Relaxed point defects in ThIrGe3 (I4mm)

Each is one defect in a periodic cell, named by the atoms that it adds and removes. Nearby atoms may have rearranged, and its site needn't be the most stable one. Unless it was free, the lattice is the bulk crystal's, which may come from another functional.

One interstitial H atom (Ge6HIr2Th2), relaxed in r2SCAN with the lattice free:
11
Lattice="2.2949 -1.9408 4.9096 -0.064 -0.509 -10.0163 4.5643 4.4285 0.2535" pbc="T T T"
Ge 2.187 -0.291 -7.279
Ge 4.459 3.957 -5.7
Th 2.287 1.899 -5.001
Ir 4.488 0.021 -3.399
Ge 2.209 -0.259 -2.499
Ge 4.453 2.168 -2.277
Ge 2.22 2.021 -0.715
H 2.218 -0.545 0.468
Ir 2.238 -1.879 1.416
Ge 4.522 2.187 2.607
Th 6.725 2.362 4.983
